Relaxed structures from a DFT study of one Pt atom on free-standing pristine monolayer 1H-MoTe2

They can include metastable forms and reference structures, such as a clean host or a free molecule. Learned potentials proposed many of the starting structures, and made any amorphous part.

A slab (Mo21PtTe42), relaxed in r2SCAN+rVV10:
64
Lattice="15.928 3.0653 0 -10.6187 12.2614 0 0 0 18" pbc="T T F"
Te 1.757 1.019 6.636
Te 5.297 1.025 6.607
Te 0 4.08 6.62
Te 3.537 4.082 6.609
Te 7.082 4.09 6.609
Te 10.625 4.081 6.635
Te -1.775 7.141 6.605
Te 8.849 7.142 6.607
Te 12.383 7.143 6.619
Te -5.32 7.161 6.606
Te 1.777 7.16 6.607
Te 5.303 7.156 6.61
Te -7.089 10.226 6.62
Te -3.531 10.221 6.605
Te 0.01 10.22 6.619
Te 3.541 10.229 6.637
Te 7.071 10.22 6.62
Te -1.766 13.287 6.619
Te 14.156 4.046 6.744
Te 1.805 13.304 6.743
Te 5.272 13.305 6.744
Mo 3.532 2.043 8.418
Mo 7.063 2.043 8.402
Mo -1.775 5.106 8.414
Mo 1.775 5.123 8.403
Mo 5.307 5.109 8.402
Mo 8.851 5.105 8.418
Mo -7.082 8.178 8.414
Mo -3.541 8.175 8.398
Mo -0.009 8.162 8.4
Mo 3.54 8.181 8.419
Mo 7.086 8.162 8.403
Mo 10.609 8.187 8.401
Mo -5.297 11.24 8.401
Mo -1.767 11.238 8.412
Mo 0.037 2.073 8.452
Mo 10.573 2.062 8.451
Mo 12.346 5.136 8.452
Mo 1.765 11.193 8.452
Mo 5.316 11.193 8.452
Mo -8.808 11.262 8.454
Mo 3.538 14.305 8.583
Te 1.788 1.038 10.248
Te 5.305 1.021 10.202
Te -3.568 4.137 10.22
Te 0.022 4.14 10.22
Te 3.542 4.096 10.201
Te 7.068 4.086 10.2
Te 10.594 4.097 10.247
Te 5.313 7.145 10.201
Te -5.308 7.161 10.201
Te -1.78 7.151 10.2
Te 1.768 7.157 10.203
Te 8.85 7.151 10.203
Te -7.024 10.216 10.22
Te -3.535 10.212 10.2
Te -0.033 10.17 10.219
Te 3.541 10.195 10.247
Te 7.113 10.171 10.221
Te -1.828 13.277 10.219
Te 14.155 4.324 10.321
Te 1.563 13.166 10.321
Te 5.512 13.167 10.322
Pt 3.537 14.306 11.395

A slab (Mo21PtTe42), relaxed in r2SCAN+rVV10:
64
Lattice="15.928 3.0653 0 -10.6187 12.2614 0 0 0 18" pbc="T T F"
Te 1.776 1.027 6.431
Te 5.318 1.023 6.406
Te -3.546 4.096 6.406
Te -0.005 4.082 6.413
Te 3.54 4.095 6.404
Te 7.075 4.085 6.403
Te 10.61 4.086 6.406
Te 14.149 4.092 6.432
Te 1.762 7.144 6.41
Te -5.315 7.162 6.411
Te -1.774 7.151 6.415
Te 5.308 7.157 6.403
Te 8.851 7.151 6.403
Te -7.084 10.224 6.413
Te -3.543 10.221 6.415
Te 0.001 10.218 6.415
Te 3.532 10.209 6.405
Te 7.082 10.212 6.404
Te -1.762 13.283 6.411
Te 1.774 13.283 6.413
Te 5.308 13.274 6.432
Mo 7.086 2.043 8.204
Mo -0.003 2.052 8.218
Mo 3.568 2.061 8.2
Mo -1.771 5.103 8.211
Mo 1.762 5.103 8.209
Mo 5.309 5.116 8.201
Mo 8.84 5.107 8.201
Mo 12.358 5.128 8.2
Mo -7.084 8.184 8.209
Mo -3.543 8.175 8.209
Mo -0.001 8.172 8.209
Mo 3.532 8.167 8.203
Mo 7.084 8.17 8.201
Mo 10.614 8.183 8.204
Mo -8.843 11.237 8.217
Mo -5.317 11.242 8.211
Mo -1.771 11.242 8.209
Mo 1.773 11.243 8.21
Mo 5.306 11.204 8.199
Mo 0.007 14.303 8.209
Mo 3.531 14.301 8.217
Te 1.776 1.028 10.029
Te 5.322 1.027 10.003
Te -0.004 4.084 10.016
Te 3.545 4.099 10.001
Te 7.075 4.089 9.998
Te 10.604 4.088 10.001
Te 14.148 4.091 10.029
Te 1.767 7.147 10.004
Te 8.848 7.15 9.998
Te -5.316 7.157 10.004
Te -1.772 7.151 10.004
Te 5.31 7.155 9.998
Te 12.376 7.163 10.004
Te -7.083 10.222 10.016
Te -3.543 10.22 10.004
Te 0 10.219 10.003
Te 3.534 10.203 10.003
Te 7.083 10.206 10
Te -1.766 13.285 10.005
Te 1.772 13.283 10.016
Te 5.309 13.273 10.028
Pt 15.926 3.064 11.597

A slab (Mo21PtTe42), relaxed in r2SCAN+rVV10:
64
Lattice="15.928 3.0653 0 -10.6187 12.2614 0 0 0 18" pbc="T T F"
Te -3.539 4.086 6.149
Te -0.01 4.111 6.102
Te 3.545 4.111 6.102
Te 7.075 4.086 6.15
Te 10.61 4.085 6.127
Te 14.133 4.082 6.101
Te -5.306 7.148 6.127
Te -1.773 7.161 6.128
Te 5.31 7.16 6.128
Te 8.847 7.153 6.129
Te -7.064 10.201 6.102
Te -0.002 10.218 6.132
Te 3.531 10.213 6.128
Te 7.078 10.221 6.149
Te -5.287 13.279 6.102
Te -1.763 13.28 6.128
Te 5.292 13.265 6.102
Te 1.768 1.022 6.167
Te 1.766 7.15 6.153
Te -3.543 10.222 6.153
Te 1.772 13.283 6.153
Mo 7.08 2.018 7.927
Mo -0.077 2.086 7.9
Mo 3.612 2.088 7.9
Mo 10.605 2.053 7.932
Mo -1.75 5.124 7.927
Mo 1.768 5.077 7.926
Mo 5.285 5.123 7.927
Mo 8.857 5.117 7.931
Mo 12.386 5.083 7.927
Mo -7.057 8.187 7.927
Mo -3.543 8.16 7.932
Mo -0.017 8.182 7.934
Mo 3.551 8.18 7.932
Mo 7.079 8.162 7.931
Mo 10.606 8.179 7.931
Mo -8.85 11.154 7.9
Mo -1.758 11.249 7.934
Mo 1.769 11.223 7.934
Mo -5.339 11.257 7.926
Mo 5.284 11.251 7.927
Mo 3.566 14.321 7.926
Te 1.768 1.022 9.543
Te 5.306 1.029 9.737
Te -3.536 4.084 9.708
Te -0.006 4.083 9.737
Te 3.541 4.084 9.738
Te 7.071 4.085 9.708
Te 10.614 4.088 9.734
Te 14.158 4.092 9.737
Te 1.768 7.141 9.71
Te -5.31 7.15 9.734
Te -1.773 7.154 9.736
Te 5.309 7.155 9.734
Te 8.847 7.153 9.734
Te -7.086 10.217 9.738
Te -3.551 10.225 9.71
Te -0.002 10.218 9.737
Te 3.537 10.216 9.736
Te 7.078 10.225 9.708
Te -1.77 13.284 9.736
Te 1.779 13.289 9.71
Te 5.314 13.282 9.737
Pt 1.765 1.023 11.899

A slab (Mo21PtTe42), relaxed in r2SCAN+rVV10:
64
Lattice="15.928 3.0653 0 -10.6187 12.2614 0 0 0 18" pbc="T T F"
Te -0.164 10.132 6.812
Te 7.256 10.104 6.803
Te 1.514 13.246 6.816
Te 5.562 13.238 6.802
Te -6.979 10.186 6.884
Te 3.545 10.297 6.91
Te -1.921 13.266 6.905
Te 5.213 1.047 7.019
Te 3.519 4.104 7.008
Te 7.098 4.091 7.029
Te -5.25 7.129 6.978
Te -1.771 7.127 6.998
Te 8.898 7.103 6.991
Te 1.762 7.174 6.959
Te 5.334 7.152 6.953
Te -3.573 10.216 6.969
Te -3.5 4.071 7.122
Te -0.018 4.099 7.118
Te 1.63 1.067 7.155
Te 10.744 4.111 7.159
Te 14.157 4.099 7.233
Mo 3.548 12.66 8.51
Mo 1.433 11.171 8.626
Mo 5.665 11.162 8.619
Mo -7.048 8.172 8.732
Mo 3.553 8.219 8.698
Mo 7.116 8.19 8.748
Mo -1.796 11.244 8.741
Mo 7.028 2.012 8.795
Mo 3.494 2.099 8.841
Mo 5.302 5.136 8.787
Mo 8.859 5.126 8.837
Mo 1.8 5.192 8.816
Mo -3.515 8.194 8.781
Mo -0.014 8.224 8.76
Mo 10.598 8.202 8.815
Mo -8.616 11.16 8.762
Mo -5.333 11.217 8.777
Mo -0.254 14.218 8.771
Mo -1.762 5.196 8.886
Mo -0.116 2.17 9.041
Mo 12.5 5.216 9.045
Pt 14.161 2.797 9.451
Te 3.553 10.413 10.315
Te 5.3 7.223 10.531
Te 5.399 13.345 10.481
Te 1.681 13.356 10.477
Te 1.771 0.983 10.626
Te 5.258 1.013 10.59
Te 10.594 4.036 10.629
Te 3.55 4.145 10.619
Te 7.053 4.084 10.582
Te -5.302 7.2 10.572
Te 8.829 7.163 10.607
Te -1.753 7.256 10.622
Te 1.815 7.286 10.555
Te -7 10.156 10.63
Te -3.547 10.239 10.564
Te -0.073 10.237 10.606
Te 7.169 10.202 10.592
Te -1.89 13.232 10.635
Te -3.59 4.285 10.697
Te 0.069 4.305 10.697
Te 14.163 4.661 11.198

A slab (Mo21PtTe42), relaxed in r2SCAN+rVV10:
64
Lattice="15.928 3.0653 0 -10.6187 12.2614 0 0 0 18" pbc="T T F"
Te -3.546 4.202 7.121
Te 0.003 4.191 7.146
Te 7.25 10.141 7.088
Te -0.132 10.176 7.098
Te -1.923 13.273 7.148
Te 1.777 1.04 7.201
Te 5.251 1.039 7.196
Te 3.512 4.135 7.226
Te 7.042 4.103 7.204
Te 10.585 4.111 7.243
Te -5.254 7.186 7.186
Te -1.759 7.169 7.223
Te 1.788 7.227 7.193
Te 5.326 7.196 7.206
Te 8.889 7.156 7.225
Te -7.019 10.189 7.181
Te -3.561 10.244 7.197
Te 1.542 13.212 7.153
Te 5.474 13.258 7.189
Te 14.198 4.234 7.31
Te 3.585 10.341 7.299
Mo 7.007 2.038 9
Mo 3.516 2.066 9
Mo 0.128 2.245 8.999
Pt 13.053 2.668 8.998
Mo -1.786 5.107 9
Mo 8.817 5.108 9
Mo 1.722 5.202 9
Mo 5.303 5.158 9
Mo 12.329 5.385 8.999
Mo -7.027 8.137 9
Mo -3.527 8.22 9
Mo 0.011 8.232 9
Mo 3.556 8.207 9
Mo 7.117 8.209 9
Mo 10.684 8.242 9
Mo 1.453 11.121 9
Mo -8.705 11.249 8.999
Mo -5.313 11.248 9
Mo 5.73 11.154 9
Mo -1.796 11.261 9
Mo 3.58 12.63 8.999
Mo -0.26 14.229 8.999
Te 14.198 4.232 10.687
Te 3.585 10.341 10.701
Te 1.777 1.04 10.797
Te 5.25 1.039 10.803
Te 3.512 4.135 10.773
Te 7.042 4.103 10.795
Te 10.585 4.111 10.755
Te -5.255 7.186 10.815
Te -1.759 7.168 10.776
Te 1.788 7.227 10.806
Te 5.326 7.196 10.794
Te 8.889 7.156 10.775
Te -7.019 10.189 10.818
Te -3.561 10.244 10.803
Te 1.543 13.214 10.844
Te 5.473 13.259 10.809
Te -3.545 4.201 10.878
Te 0.003 4.19 10.852
Te 7.25 10.142 10.911
Te -0.132 10.177 10.901
Te -1.923 13.273 10.851

A slab (Mo21PtTe42), relaxed in r2SCAN+rVV10:
64
Lattice="15.928 3.0653 0 -10.6187 12.2614 0 0 0 18" pbc="T T F"
Te -3.523 4.077 7.117
Te -0.008 4.145 7.062
Te 3.517 4.088 7.118
Te 7.059 4.082 7.079
Te 10.626 4.07 7.118
Te 8.861 7.14 7.079
Te -5.309 7.151 7.094
Te -1.778 7.153 7.099
Te 1.769 7.156 7.094
Te 5.312 7.172 7.079
Te -7.029 10.195 7.062
Te -3.538 10.224 7.099
Te 0.002 10.213 7.099
Te 3.538 10.24 7.117
Te 7.087 10.236 7.118
Te -5.33 13.273 7.117
Te -1.774 13.283 7.094
Te 1.721 13.25 7.062
Te 1.758 1.026 7.323
Te 14.158 4.078 7.323
Te 5.315 13.291 7.323
Mo 7.075 2.038 8.885
Mo -1.748 5.133 8.923
Mo 1.736 5.136 8.919
Mo 5.302 5.138 8.878
Mo 8.825 5.091 8.878
Mo -7.042 8.189 8.919
Mo -3.543 8.179 8.89
Mo -0.005 8.172 8.89
Mo 3.532 8.18 8.885
Mo 7.105 8.165 8.878
Mo 10.624 8.177 8.885
Mo -5.303 11.208 8.923
Mo -1.767 11.239 8.89
Mo 1.736 11.249 8.923
Mo -0.009 14.264 8.919
Mo 3.623 2.099 8.957
Mo -0.01 2.368 9.039
Mo 12.296 5.157 8.957
Mo -8.567 11.086 9.04
Mo 5.312 11.139 8.957
Mo 3.261 14.137 9.039
Pt 15.925 3.067 9.796
Te -3.562 4.149 10.716
Te 7.056 4.091 10.673
Te 10.536 4.067 10.708
Te 3.56 4.168 10.708
Te -5.284 7.131 10.695
Te 8.855 7.133 10.673
Te -1.781 7.188 10.697
Te 1.773 7.188 10.695
Te 5.321 7.17 10.673
Te -3.506 10.209 10.697
Te -0.028 10.193 10.697
Te 3.495 10.171 10.717
Te 7.136 10.159 10.708
Te -5.248 13.271 10.716
Te -1.804 13.271 10.695
Te -0.004 4.284 10.846
Te -6.91 10.122 10.846
Te 1.599 13.184 10.846
Te 2.01 1.171 10.938
Te 13.904 4.223 10.938
Te 5.319 13 10.938

A slab (Mo21PtTe42), relaxed in r2SCAN+rVV10:
64
Lattice="15.928 3.0653 0 -10.6187 12.2614 0 0 0 18" pbc="T T F"
Te 2.004 1.171 7.064
Te 13.9 4.218 7.061
Te 5.313 12.997 7.061
Te -0.008 4.281 7.154
Te -6.915 10.12 7.154
Te 1.594 13.181 7.155
Te -3.566 4.146 7.285
Te 7.051 4.088 7.327
Te 10.531 4.064 7.291
Te 3.556 4.165 7.291
Te -5.288 7.128 7.304
Te 8.85 7.13 7.326
Te -1.786 7.186 7.303
Te 1.768 7.184 7.306
Te 5.316 7.168 7.326
Te -3.511 10.206 7.304
Te -0.032 10.19 7.303
Te 3.49 10.168 7.284
Te 7.131 10.156 7.293
Te -5.253 13.268 7.283
Te -1.809 13.268 7.305
Pt 15.92 3.062 8.205
Mo 3.62 2.096 9.043
Mo -0.016 2.364 8.961
Mo 12.291 5.153 9.043
Mo -8.572 11.082 8.961
Mo 5.306 11.137 9.043
Mo 3.257 14.133 8.962
Mo 7.07 2.034 9.115
Mo -1.751 5.131 9.077
Mo 1.732 5.132 9.081
Mo 5.297 5.136 9.121
Mo 8.821 5.088 9.122
Mo -7.044 8.187 9.081
Mo -3.548 8.175 9.11
Mo -0.011 8.169 9.11
Mo 3.528 8.178 9.115
Mo 7.099 8.161 9.122
Mo 10.618 8.175 9.115
Mo -5.309 11.207 9.077
Mo -1.771 11.236 9.11
Mo 1.731 11.246 9.078
Mo -0.014 14.262 9.081
Te 1.754 1.023 10.677
Te 14.153 4.074 10.677
Te 5.31 13.288 10.678
Te -3.527 4.074 10.882
Te -0.012 4.142 10.938
Te 3.514 4.085 10.883
Te 7.054 4.08 10.92
Te 10.622 4.068 10.883
Te -5.314 7.148 10.907
Te 8.856 7.137 10.921
Te -1.783 7.151 10.902
Te 1.764 7.152 10.905
Te 5.307 7.169 10.922
Te -7.033 10.192 10.938
Te -3.544 10.221 10.9
Te -0.004 10.21 10.902
Te 3.533 10.238 10.883
Te 7.083 10.233 10.881
Te 1.716 13.247 10.939
Te -5.335 13.271 10.884
Te -1.779 13.28 10.906
